Relaxed point defects in SrSmAlO4 (Cmcm)

Each is one defect in a periodic cell, named by the atoms that it adds and removes. Nearby atoms may have rearranged, and its site needn't be the most stable one. Unless it was free, the lattice is the bulk crystal's, which may come from another functional.

O in place of one Al atom (Al11O49Sm12Sr12, charge +1), loosely relaxed in r2SCAN:
84
Lattice="0 0 -10.4806 7.855 6.1892 -5.2403 7.855 -6.1892 -5.2403" pbc="T T T"
O 11.723 3.084 -18.283
Al 10.52 -3.031 -17.111
Sr 13.126 -1.277 -17.03
O 10.483 -1.03 -16.995
O 13.057 1.109 -17.032
Sm 10.463 1.364 -17.032
O 9.136 -3.234 -15.833
O 11.759 3.047 -15.698
O 9.174 3.051 -15.734
O 7.728 -2.578 -14.767
O 7.769 -1.146 -14.616
Sm 10.579 -1.463 -14.363
O 13.072 -1.159 -14.408
Sr 7.852 1.319 -14.426
Sr 13.109 1.266 -14.402
Al 10.463 3.18 -14.417
Sm 7.836 4.735 -14.431
O 7.828 -5.448 -14.27
O 10.429 0.869 -14.34
O 9.294 -2.961 -13.069
O 11.74 3.042 -13.117
O 3.963 3.069 -13.111
O 6.56 3.109 -13.116
O 9.151 3.122 -13.125
O 6.407 -3 -13.035
Sm 7.861 -4.702 -12.074
Al 10.508 -3.2 -11.778
Sr 2.579 -1.275 -11.762
Sr 7.849 -1.33 -11.798
Sr 13.125 -1.263 -11.778
O 7.876 1.131 -11.845
O 2.491 1.216 -11.782
Sm 5.264 1.434 -11.801
Sm 10.432 1.397 -11.826
Al 7.867 3.076 -11.796
Al 5.187 -3.221 -11.735
O 5.159 -0.874 -11.71
O 10.545 -0.89 -11.663
O 13.25 1.248 -11.721
O 7.867 5.194 -11.691
O 6.518 -3.129 -10.451
O 9.15 -3.137 -10.507
O 3.917 3.077 -10.479
O 6.556 3.067 -10.49
O 9.208 3.066 -10.502
Sm 10.516 -1.357 -9.27
Al 7.854 -3.057 -9.192
Sm 5.222 -1.331 -9.245
O 2.671 -1.133 -9.194
O 7.824 -1.126 -9.243
O 13.044 -1.149 -9.198
Sr 2.54 1.306 -9.172
Sr 7.863 1.287 -9.198
Sr 13.149 1.291 -9.154
Al 5.26 3.096 -9.166
Al 10.472 3.087 -9.159
Sm 7.854 4.803 -9.201
O 5.25 1.008 -9.139
O 10.48 1.012 -9.127
O 7.856 -5.218 -8.976
O 9.21 -3.002 -7.936
O 6.571 3.101 -7.876
O 9.148 3.114 -7.879
O 6.564 -3.041 -7.821
O 3.993 3.087 -7.827
Al 5.159 -3.043 -6.652
Sr 7.887 -1.243 -6.72
Sm 7.838 -4.855 -6.597
Sr 2.599 -1.266 -6.555
O 5.224 -1.036 -6.613
O 2.651 1.118 -6.574
O 7.875 1.125 -6.569
Sm 5.241 1.369 -6.584
Al 7.856 3.038 -6.57
O 7.858 5.178 -6.491
O 6.53 3.044 -5.261
O 4.02 -3.075 -5.208
O 3.934 3.051 -5.235
O 6.66 -2.919 -5.103
O 2.66 -1.151 -3.918
O 5.251 0.93 -3.865
Sr 2.586 1.292 -3.943
Al 5.238 3.145 -3.941
Sm 5.077 -1.383 -3.791

O in place of one Al atom (Al11O49Sm12Sr12, charge -1), loosely relaxed in r2SCAN:
84
Lattice="0 0 -10.4806 7.855 6.1892 -5.2403 7.855 -6.1892 -5.2403" pbc="T T T"
Al 10.498 -3.23 -17.075
O 13.293 1.167 -17.109
Sm 10.424 1.423 -17.112
Sr 13.073 -1.276 -17.046
O 10.481 -0.86 -17.025
O 9.245 -3.099 -15.823
O 11.774 2.987 -15.757
O 9.182 3.101 -15.746
O 7.859 -5.555 -14.723
Sm 10.198 -1.379 -14.597
O 7.857 -0.886 -14.524
Sm 7.848 4.685 -14.492
O 13.172 -1.138 -14.448
Sr 13.08 1.248 -14.391
Sr 7.855 1.383 -14.411
Al 10.492 3.109 -14.422
O 10.453 1.014 -14.341
O 7.845 -3.532 -13.441
O 11.639 -3.026 -13.151
O 4.066 -3.03 -13.147
O 6.607 -2.818 -13.096
O 9.094 -2.832 -13.098
O 6.527 3.143 -13.092
O 9.181 3.148 -13.095
Sr 2.662 -1.287 -11.825
Sr 13.044 -1.288 -11.825
O 2.714 1.095 -11.834
O 13.002 1.09 -11.833
O 7.862 1.175 -11.808
Sm 5.251 1.387 -11.805
Sm 10.451 1.384 -11.804
Al 7.856 3.087 -11.771
Al 5.255 -3.148 -11.734
Al 10.454 -3.142 -11.733
Sr 7.851 -1.185 -11.724
O 7.855 5.127 -11.676
O 5.27 -0.975 -11.615
O 10.432 -0.983 -11.619
Sm 7.859 -4.987 -11.493
O 6.563 -3.101 -10.467
O 9.146 -3.103 -10.467
O 6.533 3.043 -10.477
O 9.177 3.048 -10.475
O 3.957 3.087 -10.537
O 11.752 3.081 -10.537
O 7.857 -5.281 -9.214
Al 7.855 -2.977 -9.151
Sm 5.198 -1.354 -9.16
Sm 10.502 -1.352 -9.157
O 2.724 -1.16 -9.218
O 12.998 -1.156 -9.218
O 7.859 -1.102 -9.159
Sr 2.52 1.291 -9.201
Sr 7.855 1.301 -9.162
Sr 13.19 1.294 -9.199
Al 5.184 3.186 -9.197
Al 10.526 3.189 -9.196
O 5.188 0.99 -9.1
O 10.521 0.991 -9.098
Sm 7.852 4.762 -9.123
O 3.94 -3.083 -7.882
O 6.53 -3.099 -7.894
O 9.176 -3.103 -7.892
O 11.768 -3.074 -7.885
O 6.5 3.074 -7.876
O 9.207 3.079 -7.877
Al 5.211 -3.238 -6.594
Sr 2.637 -1.279 -6.566
O 2.436 1.167 -6.627
O 7.866 1.173 -6.585
Sm 5.275 1.425 -6.634
Al 7.854 3.094 -6.585
O 7.85 5.104 -6.65
Sr 7.851 -1.314 -6.521
O 5.225 -0.855 -6.544
Sm 7.854 -4.71 -6.376
O 6.463 -3.098 -5.342
O 3.935 2.995 -5.276
O 6.525 3.094 -5.269
Sm 5.498 -1.375 -4.121
O 2.552 -1.134 -3.969
O 5.255 1.018 -3.863
Sr 2.633 1.253 -3.911
Al 5.217 3.112 -3.941

O in place of one Al atom (Al11O49Sm12Sr12, charge -3), loosely relaxed in r2SCAN:
84
Lattice="0 0 -10.4806 7.855 6.1892 -5.2403 7.855 -6.1892 -5.2403" pbc="T T T"
O 10.472 -0.959 -17.165
Al 10.539 -3.235 -17.086
O 12.95 1.134 -17.08
Sr 13.095 -1.276 -17.04
Sm 10.469 1.358 -17.027
O 9.283 -3.148 -15.832
O 9.147 3.094 -15.75
O 7.805 -0.989 -14.872
O 10.501 1.015 -14.591
Sm 10.231 -1.562 -14.467
Sr 7.803 1.386 -14.494
O 7.834 -5.445 -14.431
O 13.186 -1.114 -14.435
Sr 13.056 1.238 -14.436
Al 10.459 3.071 -14.43
Sm 7.889 4.743 -14.402
O 8.389 -0.601 -13.604
O 11.805 -3.035 -13.128
O 9.161 2.997 -13.092
O 6.537 3.099 -13.111
O 11.752 3.083 -13.128
O 9.263 -3.144 -13.032
O 6.462 -3.034 -13.029
Sm 7.85 -4.666 -12.106
O 7.869 5.222 -11.861
Al 10.518 -3.187 -11.768
Al 5.19 -3.142 -11.77
Sr 2.612 -1.293 -11.792
Sr 13.077 -1.282 -11.801
O 2.764 1.076 -11.813
O 12.881 1.098 -11.799
Sm 5.278 1.327 -11.814
Al 7.841 3.014 -11.777
O 7.754 1.133 -11.69
Sm 10.44 1.325 -11.726
Sr 7.824 -1.384 -11.582
O 5.241 -0.987 -11.613
O 10.479 -0.995 -11.599
O 6.531 -3.214 -10.465
O 9.18 -3.221 -10.466
O 3.911 -3.067 -10.482
O 3.994 3.073 -10.523
O 6.555 3.122 -10.478
O 9.153 3.068 -10.494
Al 7.858 -3.289 -9.165
Sm 5.244 -1.435 -9.163
Sm 10.455 -1.414 -9.174
O 2.544 -1.168 -9.157
O 13.046 -1.128 -9.178
O 10.468 0.96 -9.229
Sr 2.608 1.286 -9.184
Sr 7.839 1.278 -9.165
Sr 13.103 1.307 -9.186
Al 5.247 3.222 -9.193
Al 10.443 3.192 -9.177
Sm 7.854 4.862 -9.166
O 7.847 -5.228 -9.11
O 7.857 -1.205 -9.136
O 5.238 0.919 -9.1
O 6.517 -3.194 -7.885
O 9.189 -3.196 -7.883
O 6.541 3.1 -7.88
O 9.152 3.058 -7.868
Sr 7.86 -1.374 -6.667
O 5.244 -0.99 -6.657
Al 5.173 -3.202 -6.598
Sr 2.602 -1.298 -6.564
O 2.793 1.092 -6.584
O 7.803 1.132 -6.592
Sm 5.244 1.343 -6.628
Al 7.838 3.059 -6.581
O 7.851 5.195 -6.567
Sm 7.864 -4.699 -6.314
O 6.448 -3.149 -5.356
O 6.519 3.112 -5.264
O 3.888 -3.045 -5.245
O 3.956 3.047 -5.241
Sm 5.459 -1.562 -3.986
Sr 2.657 1.216 -3.951
O 2.442 -1.136 -3.942
O 5.269 0.86 -3.852
Al 5.234 3.186 -3.945
O 3.947 3.078 -2.659
O 3.893 -3.034 -2.639

O in place of one Al atom (Al11O49Sm12Sr12, charge -5), loosely relaxed in r2SCAN:
84
Lattice="0 0 -10.4806 7.855 6.1892 -5.2403 7.855 -6.1892 -5.2403" pbc="T T T"
Al 10.497 -3.208 -17.059
O 10.433 -1.013 -17.119
O 12.927 1.129 -17.078
Sm 10.464 1.359 -17.119
Sr 13.081 -1.285 -17.044
O 9.214 -3.162 -15.826
O 9.144 3.135 -15.785
O 10.599 1.139 -14.914
O 7.658 -1.002 -14.716
O 7.829 -5.469 -14.454
Sm 10.069 -1.432 -14.515
Sr 13.044 1.253 -14.487
Al 10.465 3.052 -14.48
O 13.185 -1.092 -14.384
Sr 7.885 1.268 -14.405
Sm 7.884 4.705 -14.374
O 11.735 3.054 -13.151
O 6.457 -3.122 -13.069
O 9.416 -0.007 -13.05
O 9.144 2.979 -13.103
O 6.523 3.091 -13.078
O 9.262 -3.032 -13.009
Sm 7.9 -4.664 -12.059
O 7.862 5.231 -11.889
Al 5.192 -3.125 -11.809
Sr 2.592 -1.291 -11.811
Sr 7.86 -1.315 -11.846
Sr 13.108 -1.319 -11.756
O 5.252 -0.996 -11.782
O 2.687 1.081 -11.797
O 12.874 1.064 -11.818
Sm 5.235 1.318 -11.798
Al 7.818 2.982 -11.767
Al 10.538 -3.101 -11.734
Sm 10.46 1.198 -11.68
O 7.523 1.137 -11.633
O 10.708 -1.182 -11.29
O 6.545 -3.188 -10.525
O 9.18 -3.201 -10.457
O 3.96 -2.929 -10.497
O 9.148 3.01 -10.51
O 3.971 3.088 -10.51
O 6.555 3.206 -10.439
O 7.831 -5.217 -9.216
Al 7.837 -3.231 -9.205
Sm 5.274 -1.436 -9.186
O 2.506 -1.16 -9.155
O 7.799 -1.215 -9.191
O 13.052 -1.192 -9.163
O 5.212 0.892 -9.163
O 10.441 0.909 -9.186
Sr 2.568 1.33 -9.168
Sr 7.806 1.256 -9.172
Sr 13.111 1.292 -9.185
Al 10.439 3.21 -9.205
Al 5.211 3.262 -9.179
Sm 10.456 -1.456 -9.116
Sm 7.829 4.861 -9.15
O 6.489 -3.202 -7.921
O 9.143 -3.2 -7.881
O 3.962 3.117 -7.86
O 6.516 3.052 -7.861
O 9.118 3.062 -7.903
O 11.709 3.124 -7.883
O 5.22 -0.972 -6.706
Al 5.139 -3.243 -6.617
Sr 7.803 -1.389 -6.594
Sr 2.586 -1.329 -6.598
O 2.668 1.09 -6.615
O 7.818 1.106 -6.599
Sm 5.227 1.349 -6.637
Al 7.838 3.007 -6.576
O 7.829 5.216 -6.645
Sm 7.856 -4.715 -6.333
O 6.425 -3.206 -5.398
O 3.9 -3.019 -5.242
O 4.011 2.862 -5.237
O 6.562 3.074 -5.24
Sm 5.55 -1.535 -3.995
O 2.391 -1.133 -3.964
Sr 2.618 1.218 -3.958
Al 5.248 3.058 -3.926
O 5.264 0.939 -3.817
O 3.916 3.057 -2.638

O in place of one Al atom (Al11O49Sm12Sr12, charge -2, atomic moments summing to 0.9 μB), loosely relaxed in r2SCAN:
84
Lattice="0 0 -10.4806 7.855 6.1892 -5.2403 7.855 -6.1892 -5.2403" pbc="T T T"
Al 10.513 -3.193 -17.074
Sr 13.124 -1.285 -17.057
O 10.525 -0.949 -17.12
O 12.985 1.118 -17.046
Sm 10.489 1.355 -17.029
O 9.281 -3.032 -15.796
O 9.169 3.055 -15.737
O 11.776 3.099 -15.714
O 7.332 -0.942 -14.774
Sm 10.568 -1.545 -14.463
O 10.519 0.962 -14.456
O 7.846 -5.432 -14.408
O 13.146 -1.168 -14.436
Sr 13.112 1.244 -14.415
Sr 7.845 1.387 -14.416
Al 10.483 3.112 -14.418
Sm 7.889 4.744 -14.418
O 8.439 -0.928 -14.008
O 9.274 -3.085 -13.057
O 9.177 3.033 -13.094
O 6.548 3.1 -13.112
O 6.437 -3.031 -13.04
Sm 7.861 -4.663 -12.072
Al 5.202 -3.172 -11.763
Al 10.514 -3.14 -11.768
Sr 2.589 -1.287 -11.789
Sr 13.122 -1.288 -11.791
O 2.68 1.109 -11.793
O 7.781 1.101 -11.8
O 12.939 1.11 -11.797
Sm 5.246 1.341 -11.837
Sm 10.499 1.335 -11.796
Al 7.853 3.013 -11.788
O 7.862 5.208 -11.809
Sr 7.83 -1.355 -11.732
O 5.194 -0.96 -11.67
O 10.516 -0.989 -11.66
O 6.534 -3.162 -10.47
O 9.175 -3.133 -10.476
O 9.143 3.042 -10.494
O 4.004 3.054 -10.513
O 6.573 3.077 -10.486
O 11.718 3.089 -10.495
O 7.862 -5.215 -9.182
Al 7.858 -3.205 -9.175
Sm 5.273 -1.408 -9.168
Sm 10.484 -1.406 -9.173
O 2.554 -1.158 -9.177
O 7.807 -1.184 -9.176
O 13.052 -1.148 -9.188
O 10.455 0.97 -9.189
Sr 7.852 1.247 -9.175
Sr 2.575 1.307 -9.178
Sr 13.138 1.305 -9.171
Al 5.294 3.1 -9.181
Al 10.417 3.095 -9.177
Sm 7.868 4.849 -9.182
O 5.257 0.97 -9.128
O 6.543 -3.168 -7.868
O 3.922 -3.09 -7.886
O 9.184 -3.136 -7.889
O 3.989 3.094 -7.864
O 6.57 3.08 -7.868
O 9.14 3.06 -7.865
O 11.717 3.083 -7.854
O 5.199 -0.979 -6.654
Al 5.195 -3.164 -6.588
Sr 7.872 -1.359 -6.614
Sr 2.588 -1.29 -6.573
O 2.69 1.123 -6.578
O 7.836 1.105 -6.557
Sm 5.235 1.344 -6.583
Al 7.853 3.019 -6.568
O 7.855 5.214 -6.511
Sm 7.877 -4.662 -6.273
O 6.43 -3.111 -5.307
O 6.537 3.067 -5.252
O 3.947 3.053 -5.241
Sm 5.175 -1.554 -3.913
O 2.528 -1.173 -3.942
O 5.21 0.941 -3.873
Sr 2.603 1.242 -3.944
Al 5.228 3.136 -3.939
O 3.938 3.082 -2.639

O in place of one Al atom (Al11O49Sm12Sr12, charge -4, atomic moments summing to 0.9 μB), loosely relaxed in r2SCAN:
84
Lattice="0 0 -10.4806 7.855 6.1892 -5.2403 7.855 -6.1892 -5.2403" pbc="T T T"
Al 10.497 -3.291 -17.096
O 10.424 -0.994 -17.112
O 12.911 1.13 -17.075
Sm 10.456 1.369 -17.144
Sr 13.073 -1.293 -17.049
O 9.201 -3.23 -15.875
O 9.117 3.157 -15.765
O 10.497 1.135 -14.885
Sm 10.139 -1.578 -14.615
O 7.733 -1.005 -14.625
Sr 13.014 1.246 -14.458
Al 10.445 3.103 -14.455
O 7.812 -5.472 -14.447
O 13.175 -1.118 -14.429
Sr 7.904 1.281 -14.412
Sm 7.843 4.708 -14.385
O 9.813 0.055 -13.175
O 11.796 -3.051 -13.113
O 9.151 3.001 -13.088
O 6.528 3.077 -13.093
O 11.73 3.053 -13.136
O 6.46 -3.115 -13.049
O 9.258 -3.065 -13.044
Sm 7.858 -4.67 -12.069
Sr 7.926 -1.315 -11.887
O 7.843 5.218 -11.86
Al 5.187 -3.117 -11.792
Al 10.511 -3.145 -11.754
Sr 2.581 -1.292 -11.798
Sr 13.05 -1.309 -11.775
O 2.745 1.049 -11.826
O 12.899 1.094 -11.774
Sm 5.265 1.316 -11.799
Al 7.828 2.99 -11.775
O 5.276 -0.998 -11.727
O 7.645 1.112 -11.697
Sm 10.5 1.311 -11.555
O 10.539 -1.124 -11.304
O 9.141 -3.252 -10.495
O 6.526 -3.19 -10.51
O 3.928 -2.978 -10.488
O 9.137 3.031 -10.48
O 3.942 3.07 -10.514
O 6.533 3.128 -10.469
O 7.795 -5.222 -9.153
Al 7.828 -3.235 -9.208
Sm 5.287 -1.432 -9.202
O 2.518 -1.159 -9.15
O 7.811 -1.221 -9.198
O 13.051 -1.186 -9.17
O 5.213 0.915 -9.161
Sr 2.557 1.283 -9.177
Sr 7.811 1.252 -9.169
Sr 13.125 1.302 -9.168
Al 5.211 3.216 -9.187
Al 10.435 3.27 -9.174
Sm 7.8 4.865 -9.151
Sm 10.445 -1.468 -9.104
O 10.461 0.908 -9.141
O 6.491 -3.184 -7.909
O 9.157 -3.209 -7.907
O 6.51 3.054 -7.87
O 9.123 3.065 -7.883
O 5.223 -0.997 -6.691
Al 5.15 -3.17 -6.607
Sr 7.82 -1.385 -6.579
Sr 2.575 -1.308 -6.59
O 2.714 1.091 -6.617
O 7.816 1.109 -6.591
Sm 5.225 1.345 -6.618
Al 7.821 3.027 -6.575
O 7.794 5.2 -6.634
Sm 7.788 -4.735 -6.37
O 6.431 -3.165 -5.376
O 6.532 3.063 -5.253
O 3.884 -3.004 -5.23
O 3.969 2.939 -5.239
Sm 5.583 -1.529 -3.978
O 2.359 -1.109 -3.954
Sr 2.616 1.215 -3.97
O 5.263 0.939 -3.866
Al 5.239 3.062 -3.936
O 3.866 -3.023 -2.638
O 3.928 3.048 -2.641

Sr in place of one O atom (Al12O47Sm12Sr13, charge +2), loosely relaxed in r2SCAN:
84
Lattice="0 0 -10.4806 7.855 6.1892 -5.2403 7.855 -6.1892 -5.2403" pbc="T T T"
O 11.724 2.975 -18.23
Al 10.528 -3.178 -17.08
Sr 13.128 -1.3 -17.068
O 10.535 -1.009 -17.049
O 13.128 1.081 -16.99
Sm 10.474 1.338 -16.946
O 9.129 -3.111 -15.785
O 11.794 -3.071 -15.76
O 11.782 3.053 -15.661
O 9.131 3.109 -15.636
O 7.817 -5.122 -14.453
Sm 10.479 -1.392 -14.491
Al 7.816 -3.113 -14.436
O 13.199 -1.126 -14.416
O 10.53 0.944 -14.375
Al 10.524 3.199 -14.351
Sm 7.848 4.832 -14.383
Sr 13.108 1.265 -14.348
Sr 8.139 1.427 -14.126
O 9.121 -2.982 -13.163
O 11.716 -2.982 -13.198
O 6.52 -3.129 -13.067
O 6.613 3.08 -13.114
O 11.815 3.053 -13.041
O 9.247 3.158 -13.015
Sm 7.861 -4.807 -11.795
Al 10.407 -3.026 -11.829
Sr 7.825 -1.281 -11.762
Sr 13.122 -1.277 -11.792
O 2.681 1.125 -11.804
Sm 5.216 1.375 -11.776
O 7.879 5.228 -11.837
Al 5.236 -3.267 -11.69
Sr 2.553 -1.311 -11.712
O 5.201 -1.027 -11.701
O 10.483 -1.001 -11.704
O 7.984 1.163 -11.724
O 13.252 1.174 -11.685
Sm 10.487 1.4 -11.697
Al 7.883 3.109 -11.741
O 9.141 -3.138 -10.527
O 6.564 3.106 -10.491
O 6.548 -3.157 -10.448
O 9.157 3.143 -10.422
O 11.789 3.084 -10.418
O 13.268 -1.205 -9.263
Sr 2.563 1.302 -9.253
Al 7.87 -3.117 -9.201
Sm 5.228 -1.396 -9.164
Sm 10.498 -1.427 -9.243
O 7.914 -1.181 -9.219
O 5.19 1.015 -9.227
O 10.479 0.972 -9.218
Sr 7.854 1.262 -9.179
Al 5.254 3.218 -9.243
O 7.887 -5.237 -9.12
O 2.673 -1.118 -9.146
Sr 13.085 1.234 -9.146
Al 10.422 3.066 -9.118
Sm 7.859 4.78 -9.102
O 9.245 -3.154 -7.94
O 11.822 -3.061 -7.906
O 6.521 3.04 -7.85
O 6.602 -3.107 -7.827
O 9.133 3.078 -7.811
Sm 4.915 1.515 -6.907
Sr 8.12 -1.434 -6.811
O 5.143 -0.869 -6.836
O 2.582 1.2 -6.663
Sm 7.847 -4.847 -6.602
O 8.119 1.028 -6.582
Al 5.265 -3.115 -6.51
Sr 2.635 -1.268 -6.511
Al 7.846 2.903 -6.515
O 7.815 5.201 -6.481
O 6.499 2.689 -5.271
O 3.924 3.078 -5.286
O 6.502 -2.737 -5.186
Sr 6.548 0.012 -5.207
Al 5.271 3.073 -3.952
Sr 2.638 1.253 -3.945
O 2.637 -1.186 -3.828
O 5.137 0.874 -3.621
Sm 4.983 -1.556 -3.543

Sr in place of one O atom (Al12O47Sm12Sr13, charge +4), loosely relaxed in r2SCAN:
84
Lattice="0 0 -10.4806 7.855 6.1892 -5.2403 7.855 -6.1892 -5.2403" pbc="T T T"
O 11.699 2.968 -18.283
O 10.547 -0.959 -17.258
O 13.322 1.185 -17.137
Al 10.467 -3.064 -17.017
Sr 13.099 -1.252 -17.016
Sm 10.438 1.369 -16.916
O 11.768 -3.102 -15.703
O 11.784 3.018 -15.708
O 9.157 3.159 -15.673
O 9.114 -2.583 -15.593
Sr 7.127 -0.869 -15.128
Al 7.91 -3.435 -14.421
O 13.096 -1.167 -14.373
O 10.4 0.901 -14.406
Sr 13.093 1.293 -14.418
Al 10.51 3.228 -14.379
Sm 7.865 4.839 -14.384
O 7.885 -5.221 -14.313
Sm 10.717 -1.426 -14.288
Sr 7.94 1.616 -14.274
O 6.537 -2.709 -13.356
O 9.137 -3.102 -13.106
O 3.978 2.99 -13.073
O 6.574 3.219 -13.091
O 9.207 3.165 -13.057
O 7.767 1.149 -11.851
Al 5.246 -3.15 -11.825
Al 10.484 -3.198 -11.785
Sr 13.126 -1.282 -11.779
O 5.083 -0.987 -11.762
O 10.507 -0.996 -11.833
O 13.027 1.168 -11.828
Sm 5.308 1.414 -11.793
Sm 10.563 1.39 -11.799
Sm 7.876 -4.895 -11.699
Sr 2.491 -1.259 -11.701
Sr 7.912 -1.294 -11.75
O 2.338 1.236 -11.67
Al 7.867 3.135 -11.745
O 7.892 5.176 -11.727
O 6.576 -3.065 -10.595
O 9.195 -3.148 -10.506
O 6.542 3.092 -10.462
O 9.149 3.059 -10.453
O 7.898 -1.144 -9.357
Al 7.859 -3.07 -9.279
Sm 5.206 -1.405 -9.302
O 10.462 0.973 -9.311
O 7.83 -5.2 -9.196
Sm 10.573 -1.37 -9.248
O 2.669 -1.111 -9.172
O 13.031 -1.103 -9.173
O 5.251 0.951 -9.17
Sr 2.693 1.263 -9.159
Sr 7.816 1.271 -9.243
Sr 13.083 1.295 -9.208
Al 5.263 3.075 -9.154
Al 10.382 2.871 -9.145
Sm 7.85 4.753 -9.127
O 6.536 -3.042 -7.973
O 9.185 -3.099 -7.921
O 3.952 -3.03 -7.844
O 9.135 2.911 -7.798
O 3.958 3.046 -7.827
O 6.548 2.988 -7.818
Sr 8.021 -1.267 -7.087
Sm 7.839 -4.835 -6.751
O 7.823 5.197 -6.622
Al 5.285 -3.083 -6.538
Sr 2.626 -1.295 -6.52
O 2.687 1.104 -6.535
Sm 5.208 1.401 -6.513
Al 7.834 2.998 -6.51
O 5.375 -1.031 -6.313
O 7.852 1.026 -6.295
O 6.723 -3.218 -5.355
O 3.924 -3.075 -5.184
O 3.961 3.049 -5.215
O 6.551 3.124 -5.2
Sr 2.6 1.336 -3.907
Al 5.249 3.233 -3.905
O 2.432 -1.144 -3.806
O 5.406 0.821 -3.849
Sm 4.592 -1.376 -3.71

Sr in place of one O atom (Al12O47Sm12Sr13, charge +3, atomic moments summing to 0.4 μB), loosely relaxed in r2SCAN:
84
Lattice="0 0 -10.4806 7.855 6.1892 -5.2403 7.855 -6.1892 -5.2403" pbc="T T T"
O 11.719 2.958 -18.219
Al 10.527 -3.195 -17.092
Sr 13.127 -1.298 -17.065
O 10.556 -1 -17.037
O 13.17 1.088 -16.987
Sm 10.48 1.344 -16.919
O 9.118 -3.073 -15.791
O 11.776 3.054 -15.654
O 9.114 3.12 -15.618
O 7.815 -5.115 -14.474
Sm 10.569 -1.4 -14.521
Al 7.818 -3.223 -14.441
O 13.092 -1.137 -14.422
O 10.518 0.935 -14.392
Sm 7.871 4.838 -14.369
Sr 13.109 1.265 -14.344
Al 10.529 3.201 -14.339
Sr 8.138 1.451 -14.126
O 11.71 -3.006 -13.195
O 9.114 -2.898 -13.206
O 6.532 -3.099 -13.071
O 6.63 3.106 -13.136
O 9.269 3.122 -12.993
O 7.899 5.217 -11.855
Al 10.39 -3.016 -11.845
Sr 13.118 -1.263 -11.796
O 2.577 1.117 -11.819
Sm 5.263 1.377 -11.778
Sm 7.847 -4.827 -11.738
Al 5.241 -3.261 -11.683
Sr 2.549 -1.32 -11.696
Sr 7.82 -1.28 -11.737
O 5.195 -1.031 -11.704
O 10.486 -0.992 -11.698
O 7.875 1.158 -11.734
O 13.262 1.195 -11.66
Sm 10.519 1.409 -11.69
Al 7.886 3.111 -11.743
O 9.126 -3.12 -10.544
O 3.942 3.072 -10.538
O 6.572 3.15 -10.488
O 6.54 -3.151 -10.43
O 9.162 3.113 -10.424
Sm 10.536 -1.425 -9.266
O 13.233 -1.203 -9.268
Sr 2.574 1.298 -9.258
Al 7.872 -3.085 -9.204
Sm 5.238 -1.389 -9.168
O 7.866 -1.167 -9.228
O 5.202 1.032 -9.228
O 10.479 0.979 -9.226
Sr 7.849 1.261 -9.181
Al 5.254 3.191 -9.248
O 7.89 -5.256 -9.144
O 2.639 -1.118 -9.126
Sr 13.077 1.226 -9.136
Al 10.419 3.023 -9.113
Sm 7.883 4.749 -9.094
O 9.267 -3.126 -7.975
O 6.517 3.048 -7.853
O 3.982 -3.126 -7.795
O 6.632 -3.113 -7.799
O 9.132 3.06 -7.804
Sm 4.909 1.534 -6.89
Sr 8.15 -1.417 -6.848
O 5.147 -0.843 -6.834
O 2.546 1.212 -6.678
Sm 7.892 -4.877 -6.642
O 8.127 1.024 -6.559
Al 5.291 -3.101 -6.492
Sr 2.642 -1.264 -6.502
Al 7.839 2.911 -6.508
O 7.809 5.174 -6.506
O 6.478 2.653 -5.279
O 3.917 3.072 -5.288
O 3.95 -3.099 -5.167
Sr 6.551 -0.025 -5.214
O 6.53 -2.615 -5.141
Sr 2.64 1.256 -3.962
Al 5.277 3.091 -3.957
O 2.614 -1.202 -3.82
O 5.159 0.824 -3.61
Sm 4.919 -1.556 -3.535
O 3.985 3.09 -2.663

Sr in place of one Sm atom (Al12O48Sm11Sr13, charge -1), relaxed in r2SCAN:
84
Lattice="0 0 -10.4806 7.855 6.1892 -5.2403 7.855 -6.1892 -5.2403" pbc="T T T"
O 11.784 3.085 -18.339
O 10.49 -0.963 -17.051
Al 10.47 -3.153 -17.034
Sr 13.1 -1.287 -17.033
O 13.133 1.131 -17.043
Sm 10.47 1.398 -17.032
O 9.176 -3.054 -15.727
O 9.197 3.069 -15.745
O 11.792 3.052 -15.726
O 7.856 -5.056 -14.414
Al 7.856 -3.07 -14.411
Sm 10.462 -1.4 -14.41
O 7.852 -1.128 -14.411
O 13.082 -1.148 -14.411
O 10.474 0.938 -14.409
Sr 7.856 1.306 -14.413
Sr 13.096 1.274 -14.412
Al 10.479 3.152 -14.412
Sr 7.856 4.858 -14.412
O 6.537 -3.059 -13.095
O 9.176 -3.056 -13.095
O 6.516 3.07 -13.079
O 9.197 3.07 -13.079
O 11.792 3.052 -13.098
Sm 7.857 -4.794 -11.772
Al 5.242 -3.155 -11.789
Al 10.47 -3.154 -11.789
Sr 2.614 -1.287 -11.788
Sr 7.856 -1.278 -11.792
Sr 13.1 -1.288 -11.788
O 5.224 -0.962 -11.777
O 10.49 -0.963 -11.777
O 2.575 1.132 -11.779
O 7.856 1.135 -11.79
O 13.135 1.132 -11.779
Sm 5.245 1.399 -11.794
Sm 10.469 1.399 -11.794
Al 7.856 3.045 -11.795
O 7.856 5.236 -11.676
O 6.548 -3.091 -10.48
O 9.163 -3.089 -10.48
O 3.929 3.084 -10.484
O 6.545 3.08 -10.478
O 9.167 3.081 -10.478
O 11.783 3.084 -10.484
O 7.855 -5.202 -9.173
Al 7.856 -3.023 -9.171
Sm 5.216 -1.384 -9.171
Sm 10.497 -1.384 -9.172
O 2.765 -1.143 -9.172
O 7.855 -1.13 -9.171
O 12.947 -1.144 -9.171
O 5.239 0.975 -9.17
O 10.473 0.974 -9.169
Sr 2.614 1.282 -9.173
Sr 7.856 1.281 -9.174
Sr 13.097 1.282 -9.172
Al 5.239 3.138 -9.172
Al 10.474 3.14 -9.172
Sm 7.855 4.804 -9.171
O 6.549 -3.091 -7.862
O 9.163 -3.09 -7.863
O 3.929 3.083 -7.858
O 6.546 3.081 -7.865
O 9.167 3.08 -7.865
O 7.857 5.239 -6.669
Sm 7.857 -4.792 -6.566
Al 5.242 -3.154 -6.553
Sr 2.615 -1.288 -6.553
O 5.225 -0.962 -6.57
O 2.572 1.131 -6.563
O 7.855 1.135 -6.555
Sm 5.246 1.399 -6.552
Sr 7.857 -1.278 -6.548
Al 7.856 3.041 -6.548
O 6.516 3.069 -5.264
O 6.536 -3.056 -5.247
O 3.92 3.05 -5.246
Sm 5.251 -1.399 -3.931
O 2.626 -1.147 -3.931
O 5.237 0.939 -3.929
Sr 2.615 1.274 -3.932
Al 5.234 3.151 -3.932
O 3.92 3.052 -2.617
